Relaxed surfaces of Nb3Li4N16VAl8 (P21)

Miller indices refer to the conventional cell with roughly a = 6.4 Å, b = 5.0 Å, c = 22.4 Å, beta = 90.2°. A slab's termination, or an adsorbate's site, needn't be the most stable one. Unless it was free, the lattice is the bulk crystal's, which may come from another functional.

A (10-1) slab (32 Al, 16 Li, 64 N, 12 Nb and 4 V atoms), relaxed in r2SCAN:
128
Lattice="4.9772 0 0 0 23.3321 0 0 0 26.9671" pbc="T T F"
Li 0.063 20.937 7.312
N 2.976 20.858 7.293
N 0.75 22.814 7.35
Nb 2.529 22.69 7.462
N 3.064 9.428 7.648
Al 4.823 9.546 7.857
N 0.585 11.13 8.189
N 3.07 6.362 8.342
Al 2.353 10.944 8.309
N 2.929 17.616 8.291
Li 4.935 17.599 8.299
Al 4.842 6.443 8.615
Nb 2.508 19.401 8.551
N 0.542 19.51 8.697
N 0.561 8.108 8.809
Al 2.462 8.096 8.772
Li 0.024 3.319 8.903
N 2.978 3.426 8.934
N 2.983 0.077 9.248
N 3.058 14.514 9.151
Li 0.124 23.204 9.341
Al 4.812 14.588 9.433
V 2.479 5.029 9.457
N 0.655 5.121 9.549
Al 2.491 16.257 9.461
N 0.6 16.221 9.67
N 3.044 11.537 9.916
Al 4.938 11.56 9.881
Nb 2.511 1.796 9.962
N 0.587 1.849 10.123
N 0.562 13.228 10.439
Al 2.454 13.289 10.369
N 3.066 19.915 10.374
Nb 4.975 19.914 10.489
N 3.033 8.499 10.579
Al 4.933 8.511 10.649
Li 2.574 21.885 10.819
N 0.461 21.76 10.993
N 3.079 5.487 11.115
N 0.548 10.221 11.139
Al 2.453 10.219 11.143
Al 4.964 5.386 11.335
N 3.196 16.581 11.285
V 4.97 16.734 11.333
N 0.47 18.42 11.703
N 3.074 2.112 11.788
N 0.551 7.143 11.808
Al 2.455 7.148 11.778
Li 2.585 18.51 11.805
Nb 0.024 2.224 11.952
N 3.047 13.655 12.173
Al 4.944 13.692 12.189
Li 2.528 3.997 12.54
N 0.598 15.443 12.496
N 0.414 4.063 12.567
Al 2.491 15.421 12.604
Nb 0.033 22.329 12.772
N 3.038 10.62 12.889
Al 4.942 10.639 12.889
N 3.077 22.22 12.876
N 0.496 0.858 13.185
Li 2.561 0.869 13.334
N 0.553 12.372 13.428
Al 2.458 12.361 13.391
N 3.042 7.532 13.539
Al 4.947 7.542 13.576
Li 0.072 19.035 13.633
N 2.984 19.046 13.782
N 0.55 9.284 14.079
Al 2.453 9.265 14.078
N 0.589 21.016 14.091
Nb 2.521 20.907 14.195
Al 0.003 4.482 14.363
N 2.903 15.841 14.4
Li 0.04 15.907 14.427
N 3.087 4.461 14.471
N 0.558 6.249 14.794
Al 2.455 6.212 14.778
Nb 2.513 17.679 15.015
Li 0.096 1.394 15.162
N 3.04 12.761 15.16
Al 4.944 12.756 15.19
N 0.586 17.792 15.179
N 2.958 1.484 15.264
V 2.481 3.17 15.634
Al 2.475 14.518 15.632
N 0.707 3.323 15.682
N 3.036 9.683 15.828
Al 4.941 9.685 15.824
N 0.591 14.417 15.852
N 2.949 21.476 15.974
Li 0.086 21.351 16.148
Al 2.444 11.393 16.318
N 0.544 11.405 16.388
N 3.05 6.676 16.528
Nb 2.486 23.322 16.478
Al 4.943 6.615 16.598
N 0.577 23.321 16.593
N 3.076 18.055 16.844
Nb 0.022 18.108 17.005
Al 2.45 8.344 17.086
N 0.556 8.367 17.051
N 3.088 3.683 17.297
N 3.144 14.783 17.418
Al 0.003 3.647 17.506
Al 2.323 5.315 17.534
V 4.967 14.875 17.51
Li 2.612 20.032 17.626
N 0.494 19.827 17.719
N 0.569 5.39 17.817
N 0.489 16.478 18.033
Li 2.512 16.585 18.064
N 3.049 11.796 18.158
Al 4.951 11.808 18.195
N 3.03 0.394 18.27
Nb 0.019 0.503 18.416
Al 2.353 13.461 18.352
N 0.581 13.542 18.625
N 0.441 2.288 18.676
Li 2.446 2.305 18.668
Al 4.841 8.96 18.658
N 3.073 8.774 18.778
Al 2.334 10.358 19.11
N 0.575 10.476 19.32
Nb 0.04 20.546 19.505
N 3.239 20.422 19.617
Li 2.551 22.299 19.655
N 0.488 22.378 19.674

A (001) slab (16 Al, 8 Li, 32 N, 6 Nb and 2 V atoms), relaxed in r2SCAN with the first 34 atoms held:
64
Lattice="4.9772 0 0 0 6.3889 0 0 0 35.4365" pbc="T T F"
Li 2.563 5.614 11.584
N 0.475 5.533 11.689
Li 0.027 2.33 13.403
N 2.9 2.317 13.439
V 4.972 5.535 13.447
N 3.178 5.53 13.576
Al 2.487 3.93 14.334
N 0.595 0.589 14.354
Al 2.488 0.728 14.35
N 0.592 4.088 14.352
Al 4.952 0.718 16.135
N 3.048 3.92 16.14
Al 4.951 3.947 16.131
N 3.049 0.74 16.153
N 0.558 2.333 16.973
Al 2.465 2.334 17.006
N 0.557 5.526 17.025
Al 2.46 5.521 17.009
N 3.044 2.337 18.806
Al 4.952 2.333 18.788
N 3.044 5.52 18.811
Al 4.951 5.525 18.811
N 0.555 0.74 19.661
Al 2.462 0.735 19.661
N 0.556 3.923 19.666
Al 2.463 3.927 19.685
N 3.045 0.734 21.447
Al 4.949 0.739 21.464
N 3.046 3.926 21.499
Al 4.954 3.926 21.466
N 0.559 2.34 22.332
Al 2.462 2.312 22.341
N 0.56 5.52 22.319
Al 2.463 5.542 22.337
N 3.14 5.528 7.35
Nb 0.035 5.442 7.428
N 2.924 2.221 7.6
Li 4.88 2.334 7.76
N 0.494 0.577 8.375
Nb 2.568 0.733 8.473
Li 2.562 3.897 8.489
N 0.466 4.049 8.596
N 2.963 0.833 10.443
Li 0.033 0.75 10.508
Nb 0.003 4.064 10.535
N 3.055 3.949 10.585
N 0.548 2.461 11.386
Nb 2.506 2.337 11.497
N 3.085 2.174 24.113
Al 0.004 2.344 24.14
Al 0.017 5.516 24.143
N 3.086 5.674 24.125
N 0.701 0.74 24.885
V 2.484 0.73 24.999
N 0.411 3.932 25.045
Li 2.521 3.912 25.087
N 2.967 0.738 26.778
Li 0.123 0.601 26.922
Nb 0.095 3.831 27.032
N 3.009 3.663 27.162
Li 2.415 5.43 27.688
N 0.466 5.343 27.857
Nb 2.542 2.094 28.017
N 0.678 2.204 28.112

A (100) slab (32 Al, 16 Li, 64 N, 12 Nb and 4 V atoms), relaxed in r2SCAN:
128
Lattice="4.9772 0 0 0 22.4771 0 0 0 29.1309" pbc="T T F"
N 3.079 6.432 7.41
N 0.573 8.258 7.465
Al 4.858 6.634 7.648
Al 2.326 8.079 7.684
N 0.751 21.958 8.368
Nb 2.529 21.872 8.512
Li 0.025 3.648 8.79
N 2.976 3.748 8.795
Li 0.066 20.141 8.848
N 2.978 20.062 8.849
V 2.475 5.426 8.86
N 0.658 5.553 8.905
N 3.059 9.116 9.018
Al 4.962 9.174 8.994
N 0.576 10.88 9.173
Al 2.328 10.777 9.344
N 2.98 0.597 10.017
Li 0.124 0.418 10.168
Nb 2.508 2.45 10.228
N 3.073 6.348 10.319
N 0.586 2.55 10.363
Nb 2.511 18.984 10.445
Al 4.969 6.318 10.561
N 0.547 8.128 10.57
Al 2.444 8.11 10.6
Al 4.97 11.827 10.638
N 0.548 19.124 10.555
N 3.066 11.778 10.686
N 2.928 17.183 10.681
Li 4.95 17.15 10.685
N 0.579 13.553 10.812
Al 2.339 13.457 10.977
N 3.069 3.267 11.888
Li 2.574 22.004 11.945
Nb 0.022 3.423 12.017
Li 2.524 5.299 12.113
N 0.404 5.363 12.104
N 3.042 9.002 12.143
N 3.066 19.974 12.053
N 0.458 21.929 12.147
Al 4.956 9.029 12.15
N 0.549 10.826 12.23
Al 2.483 16.291 12.23
Nb 0.004 20.006 12.171
Al 2.446 10.811 12.268
N 3.06 14.466 12.308
Al 4.954 14.456 12.29
N 0.59 16.228 12.418
N 0.489 2.427 13.565
Nb 0.031 0.517 13.682
Li 2.559 2.495 13.719
Al 4.97 6.285 13.706
N 0.559 8.102 13.684
Al 2.459 8.081 13.73
N 0.462 18.9 13.739
N 3.074 0.444 13.814
N 3.081 6.303 13.814
N 3.04 11.747 13.788
Al 4.95 11.736 13.788
V 4.967 17.158 13.841
Li 2.583 19.03 13.826
N 0.553 13.526 13.878
Al 2.451 13.565 13.881
N 3.177 17.023 13.852
Al 4.94 8.986 15.249
Li 0.095 3.521 15.305
V 2.478 5.392 15.29
N 0.689 5.527 15.279
N 3.041 9.024 15.253
N 0.551 10.803 15.343
Al 2.461 10.815 15.343
N 0.593 16.248 15.317
N 0.585 22.106 15.317
N 2.951 3.65 15.392
N 3.048 14.449 15.447
Al 4.947 14.47 15.401
Al 2.481 16.265 15.425
Li 0.071 20.056 15.411
Nb 2.519 22.033 15.449
N 2.977 20.123 15.566
N 3.079 6.323 16.713
N 0.571 8.085 16.823
Al 2.465 8.094 16.84
Al 4.972 6.26 16.901
N 3.038 11.724 16.901
Al 4.934 11.74 16.862
N 2.946 0.622 16.984
Nb 2.492 2.544 16.96
N 0.554 13.548 16.988
Al 2.467 13.521 16.981
N 2.893 17.187 17.026
Li 0.036 17.252 17.018
N 0.577 2.576 17.078
Nb 2.511 19.127 17.114
Li 0.086 0.547 17.186
N 0.581 19.284 17.243
Al 4.827 9.094 18.154
N 3.068 8.998 18.319
N 0.44 5.368 18.45
Li 2.461 5.4 18.446
N 0.577 10.773 18.445
Al 2.481 10.724 18.493
Al 4.932 14.44 18.531
N 3.036 3.426 18.575
N 3.036 14.422 18.56
Al 2.481 16.232 18.57
Nb 0.023 3.567 18.686
N 0.585 16.202 18.812
N 3.075 20 18.768
Nb 0.02 20.101 18.903
Li 2.612 22.132 18.963
N 0.491 21.954 19.113
Al 4.817 11.773 19.787
N 3.065 11.671 19.958
N 0.57 13.435 20.113
Al 2.474 13.376 20.137
N 3.147 16.998 20.226
Li 2.554 2.41 20.282
N 0.49 2.489 20.282
V 4.964 17.124 20.271
N 0.488 18.802 20.336
Li 2.514 18.903 20.341
Nb 0.04 0.678 20.619
N 3.24 0.593 20.763
Al 4.814 14.471 21.447
Al 2.369 15.917 21.483
N 3.062 14.292 21.666
N 0.591 16.118 21.721

A (10-2) slab (32 Al, 16 Li, 64 N, 12 Nb and 4 V atoms), relaxed in r2SCAN with the first 46 atoms held:
128
Lattice="4.9772 0 0 0 25.7913 0 0 0 26.7474" pbc="T T F"
Al 2.462 5.891 11.139
N 0.555 8.997 11.083
Al 2.462 9 11.078
N 0.412 2.745 11.239
Li 2.516 2.72 11.21
N 0.559 5.885 11.166
Li 2.53 25.212 11.154
N 3.178 15.085 12.673
V 4.972 15.194 12.741
N 3.049 12.055 12.803
Al 4.952 12.081 12.792
N 3.051 18.475 12.753
N 3.044 8.959 12.893
Al 4.952 8.977 12.899
Nb 0.011 18.472 12.895
N 2.956 22.055 12.901
N 3.046 5.833 12.958
Al 4.954 5.862 12.973
Li 0.044 21.922 12.966
Li 0.075 25.404 13.024
Al 4.976 2.76 13.071
N 2.964 25.455 13.146
N 3.083 2.695 13.193
N 0.595 13.697 13.554
N 0.475 16.728 13.601
Al 2.488 13.632 13.677
Li 2.563 16.779 13.723
Al 2.463 7.414 13.848
Al 2.465 10.53 13.774
N 0.558 10.559 13.79
N 0.467 20.128 13.847
Li 2.533 20.261 13.781
N 0.56 4.337 13.945
N 0.556 7.432 13.854
Nb 2.5 23.711 13.852
V 2.483 1.197 14.006
Al 2.463 4.311 13.955
N 0.562 23.708 13.994
N 0.69 1.307 14.074
N 2.9 13.647 15.509
Li 0.027 13.672 15.537
N 3.048 10.506 15.581
Al 4.951 10.501 15.609
Li 0.042 16.971 15.593
N 3.044 7.394 15.665
Al 4.951 7.391 15.67
Li 4.73 2.816 7.488
N 3.017 5.731 7.536
N 3.046 8.89 7.5
N 2.717 2.647 7.612
Al 4.804 8.979 7.73
Al 4.78 5.811 7.836
Li 2.861 23.472 7.976
N 1.452 24.678 8.163
Al 2.437 7.348 8.327
Nb 2.052 0.787 8.361
V 2.393 4.188 8.385
N 0.536 7.385 8.378
Al 2.339 10.245 8.449
N 0.574 10.465 8.367
N 0.263 1.334 8.547
N 0.582 4.348 8.507
Nb 0.422 23.847 9.746
N 3.512 23.447 9.756
N 2.827 0.999 10.093
N 3.045 4.386 10.111
N 3.045 10.531 10.137
Al 4.938 10.551 10.111
N 3.06 13.629 10.081
N 2.959 16.873 10.098
Li 4.962 16.875 10.112
Li 0.185 20.32 10.138
N 3.16 20.273 10.126
N 3.033 7.423 10.188
Nb 4.755 1.13 10.342
Al 4.932 4.28 10.303
Al 4.933 7.423 10.262
Al 4.817 13.629 10.35
N 0.911 22.188 10.615
Al 2.504 15.245 10.831
Nb 2.551 18.512 10.878
Nb 2.811 21.958 10.89
N 0.566 12.064 11
Al 2.459 12.141 10.966
N 0.606 15.141 11.012
N 0.587 18.585 11.049
N 0.463 25.255 11.05
N 3.095 1.251 15.735
N 3.055 4.327 15.747
N 2.951 16.928 15.698
N 3.076 23.598 15.698
Al 4.948 4.25 15.781
Al 0.015 1.147 15.916
Nb 0.322 20.224 15.857
Nb 0.062 23.67 15.87
N 3.4 19.995 16.133
Al 2.328 2.762 16.398
Al 2.444 12.111 16.444
Nb 2.267 15.261 16.406
Al 2.444 8.969 16.486
Al 2.449 5.841 16.637
N 0.556 5.861 16.61
N 0.544 8.968 16.559
N 0.557 12.006 16.637
N 0.671 21.91 16.622
Li 2.673 21.863 16.609
N 0.47 25.31 16.649
Li 2.474 25.308 16.636
N 0.572 2.762 16.666
N 0.338 15.392 16.655
Nb 2.91 18.336 17.002
N 1.023 18.736 16.991
N 3.071 12.044 18.241
N 2.752 15.058 18.2
Al 4.828 6.147 18.298
N 3.062 5.927 18.381
N 3.025 9.006 18.369
Al 4.926 9.044 18.42
V 4.882 12.203 18.362
Nb 4.54 15.604 18.387
N 3.94 17.505 18.584
Li 0.373 18.71 18.772
Al 2.291 10.58 18.911
Al 2.315 7.412 19.017
N 0.228 13.745 19.135
N 0.557 7.501 19.247
N 0.528 10.66 19.212
Li 2.241 13.576 19.26

A (10-3) slab (48 Al, 24 Li, 96 N, 18 Nb and 6 V atoms), relaxed in r2SCAN with the first 89 atoms held:
192
Lattice="4.9772 0 0 0 29.4556 0 0 0 29.9892" pbc="T T F"
N 3.044 1.12 11.682
Al 4.951 1.116 11.687
N 2.956 16.039 11.74
Li 0.044 15.896 11.779
Al 2.462 25.826 11.829
N 0.559 25.815 11.855
N 3.048 4.192 12.189
Al 4.951 4.181 12.215
N 0.467 13.968 12.304
Li 2.533 14.111 12.265
N 0.555 28.887 12.362
Al 2.462 28.89 12.357
Li 0.075 19.304 12.494
N 2.964 19.331 12.623
Li 0.027 7.308 12.744
N 2.9 7.289 12.711
N 0.557 2.479 12.841
Al 2.46 2.494 12.849
Nb 2.5 17.485 12.987
N 0.562 17.455 13.126
Al 4.976 22.386 13.135
N 3.083 22.299 13.242
Al 2.487 5.563 13.363
Li 0.042 10.538 13.423
N 0.592 5.448 13.472
N 2.966 10.541 13.534
N 3.046 25.425 13.605
Al 4.954 25.45 13.625
V 2.483 20.674 13.758
N 0.69 20.769 13.845
Nb 2.497 8.741 13.98
N 0.56 8.755 14.138
N 3.044 28.507 14.132
Al 4.952 28.524 14.141
N 3.046 13.754 14.182
Nb 0.009 13.873 14.163
Al 2.463 23.741 14.296
N 0.56 23.769 14.291
N 3.049 2.108 14.628
Al 4.952 2.136 14.623
N 0.558 12.123 14.737
Nb 2.498 12.004 14.756
N 3.049 17.122 14.781
N 0.556 26.826 14.787
Al 2.463 26.809 14.778
Nb 0.009 17.136 14.939
N 3.178 5.108 15.074
V 4.972 5.203 15.161
Al 2.465 0.427 15.294
N 0.558 0.453 15.315
N 0.478 15.336 15.386
N 3.081 20.43 15.447
Li 2.53 15.339 15.497
Al 4.975 20.314 15.556
N 0.595 3.578 15.677
Al 2.488 3.491 15.784
N 3.051 8.422 15.793
Nb 0.011 8.392 15.932
N 3.045 23.399 16.078
Al 4.949 23.383 16.07
N 0.412 18.588 16.208
Li 2.516 18.569 16.175
N 0.475 6.546 16.296
Li 2.563 6.573 16.425
N 2.956 11.91 16.615
N 3.044 26.446 16.558
Al 4.951 26.443 16.562
Li 0.044 11.766 16.654
N 0.559 21.686 16.731
Al 2.462 21.696 16.704
N 3.048 0.062 17.064
Al 4.951 0.052 17.09
Li 2.533 9.982 17.14
N 0.467 9.838 17.179
N 0.555 24.757 17.237
Al 2.462 24.761 17.232
Li 0.075 15.175 17.369
N 2.964 15.202 17.498
Li 0.027 3.179 17.619
N 2.9 3.16 17.586
N 0.557 27.805 17.716
Al 2.46 27.821 17.724
Nb 2.5 13.356 17.862
N 0.562 13.326 18.001
Al 4.976 18.256 18.01
N 3.083 18.17 18.118
Al 2.487 1.434 18.238
N 0.592 1.318 18.347
Li 0.042 6.409 18.298
Li 2.849 18.418 7.193
N 1.419 19.547 7.598
Li 4.693 23.515 7.662
N 2.68 23.315 7.754
Li 0.005 11.479 7.94
N 3.002 11.564 7.962
Nb 2.007 21.378 8.17
N 3.001 26.359 8.279
N 0.214 21.871 8.458
N 3.192 14.92 8.62
Li 0.211 14.95 8.644
Al 4.765 26.39 8.581
N 0.633 9.724 8.666
Al 2.407 10.063 8.752
V 2.367 24.691 8.809
N 3.037 29.45 8.833
N 3.496 18.067 8.946
Al 4.788 0.006 9.033
Nb 2.596 13.06 9.03
Nb 0.412 18.452 9.006
N 0.556 24.822 8.96
N 0.646 13.082 9.19
N 3.072 3.095 9.341
N 0.538 27.821 9.427
Al 2.437 27.813 9.373
Al 4.823 3.103 9.54
N 0.91 16.657 9.538
Nb 2.813 16.384 9.749
Al 2.481 1.442 9.839
N 0.575 1.433 9.886
N 3.106 6.176 9.873
N 2.774 21.251 9.914
Al 4.858 6.215 10.074
N 3.191 9.241 10.176
V 0.032 9.362 10.233
Nb 4.698 21.342 10.18
N 0.598 4.525 10.428
Al 2.504 4.529 10.356
N 3.013 24.541 10.534
N 0.44 19.583 10.555
Li 2.521 19.501 10.695
Al 4.897 24.425 10.709
N 0.643 7.696 10.771
Al 2.513 7.601 10.853
N 3.104 12.638 10.852
Nb 0.065 12.581 10.979
N 3.034 27.5 11.199
Li 2.365 22.724 11.317
Al 4.925 27.492 11.271
N 0.479 10.739 11.388
N 0.336 22.761 11.378
Li 2.624 10.774 11.564
N 2.951 6.341 18.389
N 3.046 21.348 18.481
Al 4.96 21.348 18.51
V 2.473 16.529 18.602
N 0.704 16.642 18.689
Nb 2.277 4.565 18.778
N 0.346 4.655 19.046
Al 4.943 24.433 18.987
N 3.037 24.453 18.999
Al 2.447 19.643 19.084
N 0.558 19.672 19.123
Nb 0.323 9.556 19.176
N 3.399 9.273 19.395
N 3.044 27.5 19.5
Al 4.939 27.545 19.517
N 3.072 12.903 19.65
N 0.546 22.768 19.638
Al 2.445 22.753 19.597
Nb 0.062 12.949 19.838
Nb 2.91 7.479 19.935
N 3.106 1.038 19.981
N 1.024 7.877 20.006
V 4.923 1.182 20.097
N 0.551 25.869 20.136
Li 2.676 11.025 20.223
N 0.669 11.068 20.242
Al 2.447 25.838 20.171
N 3.089 16.29 20.322
Al 2.337 28.923 20.379
N 2.771 4.015 20.5
Al 0.009 16.173 20.478
N 0.562 28.952 20.638
Nb 4.553 4.529 20.785
N 0.463 14.423 20.89
Li 2.472 14.435 20.891
N 3.059 19.355 20.915
Al 4.963 19.301 20.986
N 0.263 2.546 21.144
Al 2.321 17.68 21.22
Li 2.271 2.357 21.258
N 3.944 6.357 21.328
N 3.053 22.444 21.427
N 0.569 17.627 21.485
Al 4.96 22.402 21.494
Li 0.371 7.51 21.747
Al 2.32 20.785 21.78
Al 4.834 25.299 21.765
N 3.068 25.519 21.877
N 0.567 20.748 21.975
Al 2.34 23.93 22.293
N 0.58 23.849 22.508

A (103) slab (48 Al, 24 Li, 96 N, 18 Nb and 6 V atoms), relaxed in r2SCAN:
192
Lattice="4.9772 0 0 0 29.6232 0 0 0 30.6736" pbc="T T F"
Li 2.514 13.75 7.224
N 0.538 13.485 7.39
Li 4.94 15.345 7.66
N 2.957 15.551 7.756
N 0.585 10.633 7.993
Al 2.343 10.725 8.239
N 3.113 12.309 8.548
V 4.965 12.339 8.46
N 0.565 7.642 8.69
Li 2.558 19.266 8.724
N 0.477 19.436 8.793
Al 2.311 7.69 8.902
Al 4.954 9.311 9.143
N 3.058 9.327 9.194
Nb 0.074 21.144 9.191
N 0.568 4.612 9.284
N 3.104 21.247 9.3
Nb 2.533 15.962 9.422
N 0.499 16.181 9.447
Al 2.315 4.664 9.48
N 0.574 1.547 9.773
N 3.06 6.295 9.832
Al 4.959 6.281 9.754
Al 2.321 1.61 10.049
N 3.084 17.85 9.977
Nb 0.006 17.855 10.074
N 0.594 12.643 10.199
Al 4.961 3.218 10.299
Al 2.461 12.809 10.262
N 0.667 24.64 10.264
N 0.455 28.033 10.309
Li 2.463 28.051 10.26
N 3.063 3.252 10.376
Nb 2.532 24.516 10.372
Li 0.019 14.53 10.724
Al 0.003 0.151 10.797
N 2.896 14.527 10.793
N 3.089 0.201 10.941
N 0.547 9.703 10.96
Al 2.438 9.743 10.999
N 0.602 21.37 11.016
N 3.06 26.215 10.987
Nb 0.094 26.436 11.102
Nb 2.541 21.372 11.175
N 3.041 11.445 11.499
Al 4.944 11.439 11.468
N 0.547 6.648 11.594
Al 2.438 6.66 11.64
N 2.927 23.215 11.7
Li 0.111 23.204 11.834
Li 2.581 18.024 11.941
N 0.478 17.906 11.984
N 3.038 8.364 12.147
Al 4.948 8.365 12.142
N 0.556 3.579 12.166
Al 2.444 3.584 12.196
Li 0.06 19.809 12.475
N 2.989 20.024 12.465
N 0.712 0.566 12.579
Al 2.482 14.889 12.568
V 2.481 0.454 12.66
N 0.579 14.974 12.737
N 3.043 5.265 12.781
Al 4.955 5.29 12.753
N 0.465 26.613 12.991
Li 2.557 26.787 13.06
N 3.08 2.084 13.163
N 0.547 11.833 13.25
V 4.969 16.612 13.173
Al 0.005 2.197 13.29
Al 2.452 11.828 13.25
N 3.172 16.532 13.262
Li 2.538 23.493 13.719
Li 0.096 28.559 13.678
N 3.037 13.542 13.801
Al 4.936 13.544 13.815
N 0.465 23.508 13.828
N 2.965 28.705 13.752
N 0.547 8.746 13.911
Al 2.449 8.758 13.911
Nb 2.502 20.191 14.341
Nb 0.01 25.297 14.34
Al 4.941 10.473 14.449
N 0.568 20.354 14.353
N 0.555 5.667 14.514
N 3.035 10.471 14.454
N 3.061 25.307 14.492
Al 2.454 5.684 14.555
N 0.587 16.9 14.877
Al 2.476 16.965 14.958
N 3.052 21.916 15.01
Nb 0.011 22.052 15.049
N 0.4 2.569 15.113
Li 2.519 2.571 15.132
N 3.037 7.401 15.081
Al 4.94 7.391 15.106
Li 0.03 18.729 15.542
N 0.548 13.899 15.592
Al 2.452 13.909 15.568
N 2.888 18.731 15.561
Nb 2.5 28.872 15.625
Al 4.965 4.335 15.716
N 0.563 29.007 15.664
N 3.075 4.4 15.797
Al 4.942 15.616 16.118
N 0.546 10.828 16.22
Al 2.452 10.827 16.225
N 3.044 15.633 16.16
N 0.572 25.616 16.182
N 3.056 0.946 16.321
Nb 0.013 1.109 16.332
Nb 2.499 25.626 16.333
Al 4.937 12.542 16.762
N 3.036 12.554 16.763
N 2.953 27.416 16.846
N 0.548 7.758 16.873
Al 2.448 7.756 16.858
N 0.476 22.218 16.922
Li 2.584 22.364 16.996
Li 0.05 27.43 16.955
N 0.683 4.768 17.412
N 3.036 9.467 17.424
Al 4.941 9.472 17.423
Al 2.494 19.103 17.383
V 2.48 4.688 17.501
N 0.592 19.216 17.51
Li 0.068 24.137 17.614
N 2.954 24.31 17.683
N 3.067 6.326 17.936
N 0.555 16.034 17.892
Al 2.466 16.01 17.921
V 4.969 20.846 18.014
Al 4.971 6.411 18.106
N 3.2 20.734 18.094
N 0.5 1.276 18.208
Li 2.548 1.491 18.198
N 0.55 12.936 18.527
Al 2.46 12.935 18.531
N 3.044 17.721 18.508
Al 4.933 17.716 18.478
Li 0.092 3.276 18.733
N 2.966 3.394 18.69
Li 2.6 27.719 18.84
Al 4.926 14.64 19.034
N 0.439 27.709 18.974
N 3.036 14.652 19.08
N 0.553 9.855 19.174
Al 2.455 9.861 19.206
Nb 0.052 29.551 19.498
Nb 2.582 24.488 19.571
N 3.035 11.597 19.714
Al 4.927 11.557 19.674
N 0.601 21.099 19.733
N 0.571 24.708 19.687
N 3.091 29.553 19.658
N 0.407 6.773 19.88
Li 2.508 6.769 19.95
Al 2.491 21.149 19.877
N 0.574 18.048 20.298
Nb 0.044 26.407 20.302
Al 4.95 8.491 20.411
Al 2.473 18.082 20.374
N 2.944 22.89 20.365
Li 4.951 22.872 20.413
N 3.156 26.283 20.409
N 3.083 8.657 20.474
Nb 2.495 3.445 20.599
Al 4.81 19.69 20.625
N 0.595 3.45 20.697
N 0.572 15.005 20.842
Al 2.471 15.019 20.92
N 3.062 19.753 20.9
N 2.988 5.119 21.226
Al 4.804 16.636 21.194
Nb 0.044 5.338 21.252
N 0.615 0.053 21.374
N 3.057 16.688 21.389
Nb 2.562 0.156 21.483
N 0.569 11.973 21.48
Al 2.466 11.989 21.53
Al 4.8 13.61 21.772
N 2.966 1.864 21.881
Li 0.07 2.034 21.95
N 3.054 13.658 21.984
N 0.625 8.991 22.126
V 2.476 8.961 22.214
Al 4.832 10.575 22.435
N 3.073 10.667 22.681
N 0.469 5.749 22.918
Li 2.452 5.955 23.014
N 3.026 7.815 23.284
Li 0.025 7.55 23.45
